Relaxed structures: Nb3Lu on amorphous ZrO2

The learned potential PET-MAD made the oxide and the electrode by melting and quenching. DFT then relaxed the atoms toward forces of 0.1 eV/Å.

A periodic stack of oxide and electrode (Lu15Nb43O84Zr42), relaxed in r2SCAN:
184
Lattice="10.5 0 0 0 10.5 0 0 0 25.5399" pbc="T T T"
O 8.901 0.877 0.046
Zr 3.535 2.559 0.247
Zr 4.375 9.2 0.262
Zr 1.438 5.975 0.447
Zr 9.536 9.329 0.755
O 3.489 0.463 0.908
Zr 10.302 2.417 0.958
O 8.293 7.534 0.989
O 0.525 4.381 1.23
Zr 7.025 1.184 1.295
O 0.492 7.824 1.276
O 5.44 2.76 1.434
O 0.322 0.315 1.562
O 8.188 2.931 1.602
O 5.041 5.609 1.824
O 5.511 8.409 1.769
O 7.961 9.86 1.945
Zr 6.93 4.529 2.04
O 2.886 3.007 2.103
O 2.966 8.7 2.075
O 2.343 6.023 2.328
Zr 2.109 0.017 2.395
Zr 7.336 7.997 2.75
Zr 4.148 7.173 2.909
O 6.104 1.012 3.135
O 0.171 2.659 3.068
O 7.859 5.946 3.124
Zr 1.01 7.512 3.233
Zr 1.505 4.199 3.309
Zr 4.614 2.568 3.36
O 9.401 8.071 3.73
O 3.13 1.067 3.784
O 0.197 5.747 3.802
O 6.189 3.848 3.873
O 1.13 9.444 3.92
O 5.777 7.316 4.04
O 8.719 0.812 4.11
O 3.428 4.09 4.34
O 2.772 7.361 4.488
Zr 9.743 9.829 4.931
Zr 9.736 2.465 4.985
Zr 6.786 0.603 5.078
Zr 8.991 6.392 5.064
O 4.976 9.688 5.069
O 7.584 9.144 5.252
O 0.526 0.914 5.444
O 1.06 3.687 5.399
O 5.036 1.829 5.52
Zr 3.436 0.309 5.631
O 9.022 4.463 5.628
O 7.711 2.385 5.736
Zr 6.648 4.104 6.008
Zr 5.725 8.03 6.021
O 7.032 6.161 6.122
O 0.238 6.899 6.158
Zr 3.036 3.786 6.277
Zr 2.238 7.38 6.529
O 4.262 6.923 6.775
O 2.385 9.503 6.761
O 2.826 1.87 6.955
O 4.914 4.024 7.084
Lu 0.079 4.716 7.269
O 2.259 5.348 7.277
Lu 0.785 0.838 7.547
Nb 8.088 9.499 7.456
Nb 8.339 1.789 7.75
Lu 4.976 1.832 8.03
Nb 10.101 7.917 8.027
Lu 7.434 6.617 8.261
Nb 3.043 9.441 8.797
Lu 3.995 6.284 8.895
Nb 5.792 9.254 9.102
Nb 9.872 2.689 9.846
Lu 6.913 3.813 9.946
Nb 7.513 0.675 9.989
Nb 9.629 5.745 9.953
Nb 1.264 7.763 10.135
Nb 10.231 10.418 10.31
Nb 2.104 1.023 10.414
Nb 1.228 4.571 10.7
Lu 8.446 8.247 10.725
Nb 3.595 3.461 10.864
Nb 5.204 1.207 11.049
Nb 3.969 8.906 11.299
Nb 5.793 6.588 11.6
Nb 3.042 6.487 12.006
Nb 8.075 2.074 12.208
Nb 0.499 1.918 12.39
Nb 9.246 4.596 12.357
Nb 6.325 9.665 12.553
Nb 5.173 3.749 12.672
Nb 0.281 6.823 12.655
Nb 3.494 1.238 13.022
Lu 1.56 9.443 13.229
Nb 9.075 10.246 13.239
Nb 7.699 7.132 13.398
Lu 1.941 4.195 13.596
Nb 4.723 8.104 14.066
Nb 6.531 1.452 14.331
Nb 7.142 4.257 14.326
Nb 4.729 5.71 14.565
Nb 9.531 2.876 14.693
Nb 1.884 6.861 15.089
Nb 9.753 8.267 15.101
Nb 1.488 1.443 15.197
Nb 9.898 5.614 15.196
Nb 4.21 2.868 15.253
Nb 4.178 0.154 15.381
Nb 7.05 9.394 15.436
Nb 9.237 0.568 15.938
Nb 7.106 6.886 15.939
Nb 1.384 3.968 16.522
Lu 8.042 4.247 17.233
Lu 1.489 9.433 17.331
Lu 4.486 4.899 17.363
Lu 6.14 1.283 17.53
Lu 4.793 8.528 17.557
Nb 3.009 2.099 17.853
Nb 0.041 2.051 17.964
Lu 8.692 8.968 18.204
Zr 0.06 6.159 18.253
O 0.125 8.188 18.55
O 6.217 4.423 18.565
O 4.681 6.607 18.65
O 1.606 0.575 18.81
O 5.45 10.129 18.946
O 8.674 5.54 19.067
O 3.057 8.717 19.152
O 1.705 5.882 19.499
Zr 6.681 6.384 19.585
O 7.348 8.311 19.745
O 6.805 1.934 19.825
Zr 3.548 0.143 19.926
O 3.219 2.258 20.098
Zr 5.151 3.293 20.07
Zr 1.679 3.799 20.068
O 10.47 2.318 20.174
Zr 3.318 6.916 20.192
Zr 8.741 3.744 20.27
Zr 6.842 10.486 20.385
Zr 0.319 0.379 20.474
O 8.961 10.052 20.481
O 3.643 4.718 20.887
O 5.303 7.198 20.914
O 6.856 4.707 21
O 10.313 4.72 21.107
O 5.074 0.148 21.435
O 2.083 0.183 21.53
O 0.134 8.203 21.971
O 3.15 7.803 22.058
O 5.245 2.878 22.167
O 8.429 3.032 22.213
Zr 8.866 9.028 22.372
O 1.577 3.074 22.526
O 7.427 0.17 22.576
O 10.207 0.513 22.683
O 7.302 7.808 22.724
O 1.906 5.594 22.832
Zr 5.164 7.75 22.819
Zr 3.369 4.072 22.902
Zr 0.001 4.625 23.099
Zr 6.704 4.112 23.156
O 5.04 5.686 23.178
Zr 1.538 7.729 23.272
Zr 5.477 0.891 23.366
O 8.441 5.385 23.407
Zr 1.698 0.861 23.493
Zr 8.749 1.64 23.631
O 4.566 9.505 23.744
O 3.583 1.658 23.799
O 6.899 2.275 24.189
O 1.661 9.52 24.258
O 0.199 6.387 24.409
O 9.089 8.78 24.393
O 9.881 3.142 24.474
O 4.857 3.731 24.541
Zr 7.843 6.913 24.64
O 5.832 7.496 24.857
O 2.788 4.578 25.184
O 3.188 7.213 25.188
O 1.505 1.938 25.335
Zr 4.734 5.683 25.322
O 5.883 0.237 25.449
O 6.867 5.173 25.48

A periodic stack of oxide and electrode (Lu15Nb43O84Zr42), relaxed in r2SCAN:
184
Lattice="10.5 0 0 0 10.5 0 0 0 26.061" pbc="T T T"
Zr 2.347 4.072 0.115
Zr 7.059 1.462 0.164
O 2.57 2.032 0.523
Zr 6.899 6.284 0.605
Zr 9.286 3.654 0.659
O 0.566 4.989 0.953
O 3.26 6.86 0.975
O 5.142 1.474 1.197
Zr 1.778 8.756 1.159
Zr 8.929 9.048 1.325
O 0.042 7.454 1.416
O 7.524 3.002 1.522
O 8.536 5.394 1.633
O 0.273 10.017 1.672
O 10.379 2.573 1.82
O 3.199 10.285 1.804
O 3.267 4.079 2.055
O 5.792 5.451 2.165
O 8.327 0.369 2.316
Zr 3.467 2.09 2.42
O 7.696 7.899 2.41
Zr 10.467 5.854 2.828
Zr 3.735 6.056 2.784
Zr 10.222 1.048 3.035
O 2.375 8.095 3.069
Zr 7.249 4.438 3.208
O 1.689 1.696 3.454
Zr 4.071 9.447 3.46
O 6.013 9.828 3.576
O 4.889 7.517 3.667
O 1.833 5.726 3.84
O 6.314 2.885 4.021
O 9.235 4.719 3.985
Zr 7.229 0.961 4.139
O 4.057 1.098 4.179
O 10.144 7.295 4.218
Zr 6.987 8.145 4.346
O 0.511 9.996 4.514
O 9.049 1.739 4.585
O 7.061 5.971 4.731
O 4.237 4.663 4.801
O 8.172 9.727 4.812
Zr 1.512 7.735 5.047
Zr 2.034 0.783 5.245
O 3.05 9.398 5.216
Zr 4.856 2.638 5.732
Zr 9.019 5.933 5.777
O 2.634 2.686 5.931
Zr 2.336 4.747 5.898
O 6.307 1.148 5.992
O 0.555 5.884 6.238
Zr 5.298 5.868 6.223
O 3.175 6.798 6.204
O 5.822 7.978 6.181
Zr 9.75 9.667 6.218
O 8.575 7.848 6.324
O 0.482 1.112 6.587
O 1.064 8.694 6.823
O 6.071 4.04 6.851
O 8.854 4.322 6.979
Lu 3.999 8.799 7.065
Zr 9.189 2.324 7.226
O 8.495 0.284 7.365
Nb 6.393 0.484 7.976
Lu 1.779 2.2 8.042
Lu 7.174 7.836 8.013
Lu 0.176 5.156 8.368
Nb 3.143 5.924 8.418
Nb 4.797 3.589 8.52
Nb 7.369 4.649 8.636
Nb 1.257 9.145 8.952
Nb 9.289 0.008 9.348
Nb 4.158 1.046 9.695
Nb 9.689 7.571 9.764
Nb 7.17 2.099 9.854
Nb 4.646 8.738 9.868
Nb 5.091 6.058 10.146
Nb 9.96 2.936 10.167
Nb 2.448 3.879 10.427
Nb 7.136 9.781 10.629
Nb 2.066 7.246 10.676
Nb 0.986 1.11 10.869
Nb 5.338 3.556 11.216
Nb 7.549 7.109 11.202
Nb 8.081 4.337 11.582
Nb 2.67 9.863 11.692
Nb 10.166 9.001 11.835
Nb 5.42 0.688 12.241
Lu 10.477 5.848 12.199
Nb 4.56 8.086 12.379
Lu 8.52 1.303 12.56
Nb 3.287 2.058 12.626
Nb 0.705 3.081 13.077
Lu 3.279 5.252 13.087
Nb 6.385 5.939 13.158
Nb 1.733 8.08 13.739
Nb 0.897 0.481 13.8
Lu 7.114 8.981 13.813
Nb 5.871 3.414 14.175
Nb 8.648 3.964 14.569
Nb 3.576 10.242 14.61
Nb 8.974 6.589 14.844
Nb 4.291 7.556 14.93
Nb 10.018 9.179 15.037
Nb 5.822 0.974 15.125
Nb 0.947 4.693 15.056
Nb 3.235 2.64 15.349
Nb 8.544 1.424 15.595
Nb 6.709 5.962 15.856
Nb 0.619 2.018 16.076
Nb 4.022 5.4 16.256
Nb 1.561 9.8 16.713
Lu 1.24 6.947 16.789
Lu 7.942 8.901 17.046
Lu 5.999 3.217 17.359
Lu 9.595 4.456 17.422
Lu 4.559 9.002 17.46
Nb 2.542 4.157 17.785
Lu 2.908 1.288 18.318
O 0.865 5.465 18.598
Lu 9.232 1.347 18.758
O 8.566 9.54 18.984
O 4.614 10.387 19.082
O 6.056 3.378 19.511
O 9.031 3.587 19.498
Zr 0.078 8.982 19.493
O 3.485 4.949 19.665
Zr 2.625 6.815 19.694
Zr 6.593 9.836 19.916
O 9.844 7.015 20.154
O 10.363 0.428 20.368
O 7.697 1.075 20.414
Zr 0.038 4.89 20.427
Zr 4.238 3.337 20.477
O 4.225 7.86 20.517
O 3.021 1.567 20.758
O 1.662 8.52 20.75
Zr 3.29 9.861 20.787
O 7.069 8.073 20.874
Zr 7.436 3.629 21.009
O 1.633 5.906 21.259
O 5.192 10.264 21.56
O 6.178 5.148 21.837
O 8.903 5.069 21.75
Zr 8.859 7.175 21.941
Zr 9.093 0.554 21.978
O 0.707 3.594 21.952
Zr 5.572 7.178 22.046
O 5.746 2.67 22.079
O 9.73 9.066 22.21
O 8.414 2.522 22.435
O 3.381 3.714 22.419
O 2.21 10.327 22.541
Zr 2.094 1.921 22.68
Zr 5.681 0.916 23.136
Zr 2.226 5.295 23.064
O 0.116 1.295 23.188
O 2.537 7.535 23.239
Zr 1.05 8.77 23.236
O 7.456 10.341 23.159
O 10.419 6.849 23.35
O 7.335 7.303 23.281
O 4.312 5.957 23.402
Zr 9.858 3.263 23.621
O 5.091 8.433 23.582
Zr 5.436 4.155 23.816
O 3.718 1.384 23.934
O 1.431 3.418 24.321
O 6.278 2.418 24.625
Zr 6.949 8.807 24.619
O 9.528 4.8 24.908
O 1.935 5.933 25.035
Zr 3.821 7.356 24.957
O 5.679 0.018 25.113
O 6.629 5.122 25.132
O 4.022 4.22 25.234
O 8.887 2.282 25.309
O 0.626 8.56 25.259
Zr 10.412 6.575 25.462
O 3.061 9.199 25.547
Zr 3.854 0.572 25.846
O 8.42 7.556 25.8
O 7.995 10.094 25.934
O 5.686 7.735 25.964

A periodic stack of oxide and electrode (Lu15Nb43O84Zr42), relaxed in r2SCAN:
184
Lattice="10.5 0 0 0 10.5 0 0 0 25.5887" pbc="T T T"
Zr 3.717 4.17 0.079
O 5.272 5.562 0.064
Zr 7.373 9.635 0.063
O 9.095 3.486 0.274
O 1.587 8.1 0.314
Zr 7.194 2.376 0.358
O 9.381 8.984 0.725
O 8.334 0.772 0.931
O 0.485 1.127 0.901
O 2.508 5.584 0.92
O 2.747 10.45 0.961
O 5.812 0.377 1.103
O 7.615 6.18 1.158
O 10.309 5.988 1.522
Zr 5.608 6.932 1.481
O 4.333 8.455 1.649
O 0.929 3.51 1.683
O 6.98 8.577 1.901
Zr 2.203 1.802 2.073
O 7.027 3.308 2.167
O 3.669 3.621 2.235
Zr 2.132 8.806 2.215
Zr 9.836 0.056 2.291
Zr 9.336 4.025 2.308
Zr 8.966 7.376 2.287
Zr 2.013 4.95 2.926
O 0.102 8.517 3.029
Zr 5.297 9.906 2.952
O 1.394 0.158 3.126
O 3.981 1.121 3.114
O 9.575 2.222 3.214
O 2.212 6.943 3.246
Zr 5.409 2.732 3.296
O 5.524 6.335 3.334
O 8.423 5.436 3.423
O 6.41 1.028 3.814
O 0.207 4.55 3.995
O 3.556 9.23 3.962
O 1.971 2.452 4.126
O 9.002 10.282 4.172
O 8.608 7.586 4.442
O 6.249 9.124 4.671
Zr 2.551 0.383 4.883
O 2.873 5.097 4.854
Zr 6.439 7.11 4.886
Zr 0.038 2.516 5.037
O 5.328 3.616 5.005
Zr 9.369 5.681 5.218
Zr 2.842 7.2 5.225
Zr 10.257 8.885 5.216
Zr 7.455 0.156 5.45
O 0.57 0.591 5.606
O 0.473 6.866 5.753
O 1.956 9.031 5.816
O 9.001 3.789 6.015
O 4.726 7.139 5.988
O 7.387 5.823 6.105
O 3.628 1.529 6.198
Zr 3.22 3.653 6.257
O 6.726 1.815 6.421
O 1.199 3.349 6.524
Zr 6.749 3.875 6.64
O 8.749 9.199 6.584
O 4.889 4.453 7.423
Nb 10.079 0.151 7.536
Lu 4.885 0.755 7.771
Nb 1.186 6.566 7.913
Nb 1.829 8.955 7.939
Lu 10.098 3.544 8.022
Lu 4.484 6.511 8.088
Nb 7.761 1.584 8.275
Lu 7.663 8.992 8.502
Nb 2.048 1.343 9.138
Nb 5.212 3.448 9.424
Nb 2.424 4.372 9.457
Nb 9.573 0.531 9.954
Nb 7.368 6.21 9.989
Nb 10.445 8.468 9.996
Nb 3.478 9.807 10.127
Nb 7.824 3.489 10.246
Nb 10.32 5.758 10.317
Nb 2.469 7.215 10.417
Nb 5.64 8.025 10.635
Nb 0.326 2.832 10.909
Lu 6.247 0.583 10.989
Nb 4.674 5.415 11.256
Nb 3.276 2.451 11.354
Nb 8.447 8.485 11.779
Lu 1.187 10.336 12.028
Nb 1.892 4.971 12.151
Nb 6.077 3.344 12.473
Nb 9.502 4.51 12.631
Nb 7.205 6.097 12.612
Lu 8.752 1.425 12.756
Lu 3.874 8.012 12.924
Nb 3.92 0.691 13.193
Lu 0.389 7.284 13.271
Nb 1.117 2.329 13.693
Nb 6.756 8.892 13.847
Nb 3.717 3.933 13.862
Nb 6.249 1.09 14.36
Nb 8.345 3.701 14.713
Nb 5.608 6.162 14.723
Nb 9.334 9.742 14.653
Nb 0.914 4.542 14.924
Nb 1.626 9.804 14.968
Nb 3.111 6.706 15.375
Nb 3.182 1.682 15.529
Lu 8.482 6.765 15.582
Nb 5.862 3.705 15.71
Nb 4.554 9.332 15.859
Nb 8.106 1.334 16.183
Nb 1.014 6.562 16.675
Nb 7.062 9.324 16.885
Nb 5.425 1.481 17.037
Lu 0.445 1.661 16.977
Lu 3.023 4.26 17.179
Nb 9.979 8.974 17.264
Nb 2.217 9.068 17.332
Lu 8.238 4.105 17.818
Lu 5.444 6.62 17.815
O 1.481 5.41 18.33
O 4.186 4.912 18.931
O 5.352 1.378 19.095
O 6.832 9.633 19.089
Zr 4.636 9.755 19.082
O 2.593 10.105 19.072
O 0.88 1.921 19.153
Lu 7.636 1.101 19.488
Zr 0.075 6.626 19.544
O 9.759 8.804 19.483
O 7.319 3.313 19.625
O 9.533 4.592 19.595
Zr 7.876 7.93 19.598
Zr 2.808 6.373 19.669
O 4.604 7.659 19.702
Zr 0.65 10.345 19.732
Zr 5.217 3.339 19.76
O 6.774 6.141 19.864
Zr 0.2 3.144 20.614
O 9.509 0.996 20.771
O 1.59 7.718 20.801
O 1.274 4.955 20.858
Zr 8.012 4.858 21.117
O 3.986 2.669 21.203
O 9.129 6.776 21.211
O 4.32 10.323 21.172
O 3.745 5.744 21.466
O 6.906 8.441 21.537
O 6.831 1.149 21.624
O 6.062 4.197 21.582
Zr 5.474 6.766 21.593
O 1.528 10.277 21.564
O 9.096 3.329 22.021
Zr 2.938 1.116 22.072
O 1.505 2.701 22.175
Zr 5.826 9.922 22.517
Zr 2.376 4.686 22.572
O 4.412 8.149 22.584
Zr 2.209 8.428 22.582
Zr 8.732 1.187 22.703
O 7.212 6.109 22.731
Zr 8.791 7.821 23.026
Zr 5.696 2.873 23.102
O 4.543 1.182 23.344
O 8.238 9.801 23.346
O 2.051 6.553 23.47
O 0.239 8.551 23.504
O 4.021 4.009 23.624
O 2.58 10.147 23.899
O 10.318 1.197 24.008
O 7.169 1.455 24.084
O 6.965 3.875 24.326
O 9.523 6.188 24.273
O 1.37 4.376 24.458
O 5.574 9.665 24.519
O 7.414 7.767 24.636
Zr 7.6 5.685 24.823
Zr 0.45 2.718 25.208
Zr 0.806 9.892 25.209
Zr 4.224 0.555 25.31
Zr 0.907 6.322 25.262
O 2.607 2.31 25.565
O 5.135 2.528 25.556

A periodic stack of oxide and electrode (Lu15Nb43O84Zr42), relaxed in r2SCAN:
184
Lattice="10.5 0 0 0 10.5 0 0 0 25.4285" pbc="T T T"
O 6.125 3.982 0.035
Zr 7.705 5.338 0.023
O 8.167 0.245 0.124
O 8.686 3.162 0.193
Zr 6.944 2.002 0.303
Zr 4.345 6.104 0.302
O 2.313 6.318 0.541
O 0.085 1.582 1.017
O 0.633 4.126 1.045
O 8.501 7.529 1.143
O 4.17 8.052 1.145
O 10.416 9.496 1.333
O 2.757 0.054 1.457
O 3.642 4.449 1.611
O 5.424 1.664 1.698
O 5.863 6.319 1.931
O 6.513 9.328 1.945
O 8.367 4.826 1.958
O 0.44 6.853 2.087
Zr 9.561 3.085 2.225
Zr 1.742 5.249 2.264
O 7.863 1.939 2.402
Zr 1.117 0.402 2.469
Zr 4.232 2.82 2.769
Zr 9.603 8.245 2.76
Zr 5.126 8.018 2.895
Zr 6.826 0.43 3.299
O 2.435 1.935 3.325
Zr 7.224 5.564 3.382
O 0.247 4.218 3.504
O 5.555 4.215 3.689
O 3.321 7.187 3.682
O 0.917 9.274 3.741
O 10.322 1.65 3.803
O 8.481 9.73 3.95
O 8.419 7.102 4.013
O 2.749 4.412 4.161
O 5.24 1.619 4.324
O 5.723 9.432 4.369
O 5.889 6.817 4.552
Zr 1.222 2.958 4.756
O 7.99 4.38 4.83
Zr 4.261 5.542 4.942
Zr 2.112 8.266 5.126
O 7.388 1.117 5.394
Zr 6.494 3.07 5.384
Zr 7.362 8.291 5.427
Zr 9.527 0.58 5.724
O 0.69 7.087 5.828
O 3.362 9.611 5.959
Zr 5.099 0.268 6.075
O 0.858 1.502 6.267
O 0.534 4.195 6.307
O 4.933 4.202 6.265
O 3.452 6.766 6.345
O 8.624 9.368 6.601
Zr 8.971 4.893 6.679
O 7.959 6.77 6.742
O 3.688 1.564 6.755
O 5.964 8.939 6.917
Lu 1.739 5.716 7.221
Lu 2.174 0.171 7.499
Lu 10.167 8.138 7.465
Nb 7.774 2.026 7.675
Lu 0.328 2.828 8.065
Lu 4.497 3.022 8.06
Lu 4.49 7.729 8.076
Lu 7.349 9.69 8.514
Nb 7.525 6.656 8.847
Nb 8.255 4.043 9.445
Nb 10.374 5.997 9.618
Nb 1.936 7.901 9.781
Nb 9.173 1.271 10
Nb 2.617 4.826 10.138
Nb 6.504 1.716 10.191
Nb 5.771 5.307 10.209
Nb 3.829 10.142 10.218
Nb 2.05 2.074 10.368
Nb 9.223 8.254 10.609
Nb 0.815 10.134 10.629
Nb 6.148 8.148 11.025
Nb 0.018 3.999 11.271
Nb 4.551 3.265 11.425
Nb 3.781 6.599 11.628
Nb 8.348 6.091 11.751
Nb 7.886 3.102 12.279
Nb 5.324 0.739 12.367
Lu 0.818 6.924 12.531
Nb 3.125 9.046 12.459
Lu 8.06 10.34 12.501
Nb 10.499 1.797 12.587
Nb 2.652 1.223 12.799
Nb 2.262 4.033 13.024
Lu 5.933 5.334 13.435
Nb 5.723 8.425 13.531
Nb 0.325 9.714 13.811
Lu 10.013 4.356 14.507
Nb 3.305 6.318 14.486
Nb 4.782 0.329 14.824
Nb 6.618 2.358 14.754
Nb 9.177 1.357 14.905
Nb 3.997 3.136 14.877
Lu 8.521 7.562 14.879
Nb 1.411 1.505 15.198
Nb 2.755 9.113 15.206
Nb 0.957 6.867 15.602
Nb 7.484 4.768 15.931
Nb 5.519 7.526 15.894
Nb 7.42 10.232 16.075
Nb 5.123 4.943 16.904
Lu 10.463 9.508 16.909
Nb 3.145 0.896 17.13
Lu 2.08 4.259 17.068
Nb 3.121 7.44 17.224
Nb 5.67 2.282 17.438
Nb 5.281 9.965 17.37
Lu 9.207 2.703 17.494
Nb 9.499 5.804 17.67
O 5.285 6.71 18.223
Zr 7.157 7.815 18.564
O 7.423 2.335 18.793
O 0.363 2.404 18.812
O 5.113 4.088 19.038
O 0.413 9.568 18.974
O 2.629 0.942 19.116
O 8.01 6.117 19.184
O 2.455 4.351 19.342
O 3.028 7.96 19.26
O 5.771 9.296 19.288
Zr 7.419 0.319 19.384
Zr 7.211 4.303 19.538
O 0.146 6.128 19.458
Zr 3.961 5.977 19.728
Zr 3.713 2.653 19.911
Zr 0.353 4.158 19.943
Zr 0.994 7.888 19.939
Zr 0.701 0.804 20.03
O 8.217 8.91 20.049
Zr 3.898 9.885 20.015
O 9.221 1.04 20.446
O 8.873 4.002 20.876
O 5.505 6.183 21.082
O 2.019 9.696 21.08
O 1.609 2.258 21.197
O 4.152 1.1 21.308
O 6.914 0.421 21.432
O 6.513 3.198 21.363
O 2.679 6.799 21.373
O 0.052 8.227 21.731
O 3.75 3.854 21.751
O 4.653 8.925 21.822
O 0.61 4.995 21.866
Zr 8.29 2.065 22.032
Zr 8.665 8.991 22.046
O 7.959 7.029 22.232
Zr 9.147 5.377 22.507
Zr 2.418 5.231 22.748
Zr 5.721 7.299 22.755
Zr 2.367 8.494 22.775
Zr 5.46 0.254 22.913
Zr 2.647 1.86 22.922
O 9.235 0.299 22.977
O 9.563 3.213 23.146
Zr 5.592 3.725 23.09
O 6.837 9.063 23.287
O 7.379 4.804 23.412
O 3.272 10.394 23.48
O 6.913 1.9 23.641
O 4.487 2.133 23.746
O 4.436 5.421 23.732
O 1.427 6.774 23.655
O 2.005 3.627 23.935
O 0.999 1.293 24.048
O 3.943 7.86 24.04
O 9.305 8.565 24.371
O 9.62 5.701 24.571
O 1.426 9.058 24.66
Zr 0.21 3.069 24.773
O 6.393 6.933 24.844
Zr 10.138 10.416 24.824
O 5.49 10.273 25.01
Zr 0.385 7.278 25.339
Zr 7.319 8.876 25.411
Zr 3.608 9.602 25.393

A periodic stack of oxide and electrode (Lu15Nb43O84Zr42), relaxed in r2SCAN:
184
Lattice="10.5 0 0 0 10.5 0 0 0 25.1661" pbc="T T T"
Zr 1.837 8.055 0.038
Zr 1.768 2.808 0.126
Zr 9.414 0.247 0.193
Zr 9.508 5.36 0.283
Zr 7.087 3.063 0.59
O 3.025 4.224 0.678
O 0.662 6.55 0.686
O 0.409 9.457 0.696
O 5.559 9.717 0.66
O 3.277 6.736 0.852
O 3.017 1.32 1.038
O 5.968 6.999 1.036
O 0.35 1.528 1.252
O 0.459 4.117 1.269
O 8.204 9.351 1.313
O 8.282 1.447 1.507
O 2.825 9.105 1.537
O 5.703 1.849 1.64
O 5.624 4.423 1.648
O 8.634 6.66 1.599
O 8.29 4.135 2.034
Zr 4.512 8.037 2.098
Zr 1.755 0.181 2.178
Zr 6.73 0.056 2.268
Zr 1.777 5.577 2.33
Zr 7.009 5.825 2.535
Zr 9.866 2.768 2.676
Zr 9.271 8.267 2.843
Zr 5.007 3.043 3.201
O 5.096 9.625 3.224
O 0.439 6.999 3.314
O 3.287 4.367 3.416
O 3.105 7.08 3.36
O 0.225 9.698 3.447
O 1.191 1.9 3.579
O 5.644 7.018 3.63
O 0.339 4.359 3.733
O 7.826 9.483 3.831
O 6.193 1.321 4.013
O 8.268 6.669 4.015
O 2.589 10.161 4.147
O 6.053 4.392 4.257
O 9.141 1.835 4.363
Zr 1.683 8.012 4.739
O 3.843 2.185 4.759
Zr 4.192 5.927 4.834
Zr 4.422 0.216 4.857
Zr 1.898 3.544 4.926
Zr 0.46 0.521 5.09
Zr 10.056 5.894 5.165
Zr 7.085 7.947 5.254
Zr 7.615 0.914 5.553
O 6.176 9.817 5.805
O 3.259 7.333 5.97
O 6.08 6.293 6.106
O 9.312 10.467 6.143
O 3.44 4.418 6.197
Zr 7.154 4.455 6.225
O 1.448 1.917 6.266
O 1.195 9.441 6.289
O 0.632 4.462 6.428
O 6.393 2.386 6.49
O 4.004 0.273 6.885
Lu 4.172 2.533 7.142
Lu 9.795 8.631 7.244
O 8.703 3.498 7.323
Lu 2.085 5.908 7.314
Lu 0.225 2.68 7.903
Lu 5.729 9.557 7.929
Nb 7.075 6.771 8.04
Lu 2.378 9.894 8.12
Nb 9.238 5.279 8.524
Lu 7.213 2.52 8.661
Nb 4.915 5.21 9.19
Nb 8.017 10.444 9.745
Nb 0.886 7.333 9.876
Nb 3.706 7.606 10.04
Nb 8.635 7.772 10.14
Nb 4.614 2.993 10.239
Nb 1.96 4.441 10.238
Nb 10.459 10.296 10.177
Nb 2.048 1.61 10.589
Nb 7.263 4.825 10.625
Nb 9.718 2.779 10.767
Nb 6.191 7.569 10.804
Lu 4.998 0.042 10.927
Nb 10.057 5.522 11.437
Nb 2.229 9.428 11.607
Nb 7.225 1.857 11.808
Nb 4.645 5.306 12.146
Nb 2.057 6.599 12.335
Nb 10.13 8.238 12.511
Nb 7.835 9.684 12.471
Nb 3.862 2.45 12.591
Nb 7.672 6.444 12.907
Lu 0.115 0.734 13.083
Nb 8.936 3.786 13.165
Lu 1.365 3.711 13.319
Lu 4.757 8.208 13.253
Nb 6.391 3.573 13.518
Nb 3.221 0.249 14.076
Nb 10.397 6.261 14.433
Nb 1.755 8.559 14.504
Nb 5.724 0.64 14.553
Nb 8.192 1.3 14.687
Nb 3.094 6.013 14.66
Nb 7.435 8.437 14.76
Nb 4.059 3.341 15.116
Nb 6.118 5.775 15.124
Nb 9.675 9.265 15.522
Nb 1.479 1.662 15.768
Nb 9.505 4.13 15.819
Lu 4.363 8.486 16.461
Nb 1.664 4.153 16.7
Nb 3.938 1.101 16.899
Lu 6.766 3.089 16.89
Nb 1.431 6.99 16.876
Nb 4.285 5.407 16.989
Nb 1.282 9.868 17.015
Nb 9.667 1.645 17.059
Lu 8.392 6.815 17.258
Lu 7.084 10.335 17.304
O 3.355 7.198 18.082
O 5.493 9.147 18.376
O 6.086 1.612 18.45
Zr 9.925 4.411 18.735
O 10.008 6.554 18.698
O 1.465 3.917 18.814
O 3.537 0.587 18.95
O 7.856 3.898 18.993
O 9.954 2.175 19.101
O 4.501 5.01 19.1
Zr 1.635 1.771 19.2
O 7.15 6.802 19.202
O 1.133 10.072 19.216
Zr 2.591 5.619 19.327
Zr 3.03 8.986 19.324
Zr 7.935 1.941 19.713
Zr 10.37 8.365 19.708
Zr 6.313 5.017 19.777
O 8.492 9.189 19.895
Zr 6.424 8.493 20.065
O 3.307 2.703 20.203
Zr 4.901 1.359 20.267
O 1.702 7.399 20.361
O 6.173 3.011 20.639
O 6.626 0.146 20.696
O 4.537 7.984 20.703
O 10.382 4.362 21.087
O 9.663 7.036 21.349
O 1.228 1.86 21.423
O 2.522 5.068 21.357
O 2.938 9.926 21.354
O 8.741 1.537 21.6
O 6.247 5.564 21.672
O 10.423 9.577 21.748
Zr 8.44 10.028 21.913
Zr 0.835 6.008 22.031
Zr 2.84 3.179 22.136
O 7.189 8.222 22.122
O 4.637 1.869 22.286
O 8.051 4.048 22.319
Zr 8.122 6.235 22.439
Zr 1.412 0.201 22.557
Zr 3.769 8.335 22.569
Zr 9.814 3.101 22.675
Zr 6.077 3.478 22.718
O 4.247 4.266 23.335
O 2.065 7.227 23.282
O 5.181 9.714 23.282
O 1.232 3.727 23.472
O 9.918 5.543 23.461
O 2.703 1.68 23.737
O 10.408 1.11 23.755
O 4.945 7.183 23.839
O 8.097 9.962 23.928
O 2.655 9.616 23.964
O 6.21 1.948 24.226
O 7.976 6.929 24.285
Zr 4.489 0.734 24.388
Zr 6.6 8.416 24.429
O 6.516 4.597 24.48
O 8.964 3.353 24.716
Zr 4.634 5.394 25.039
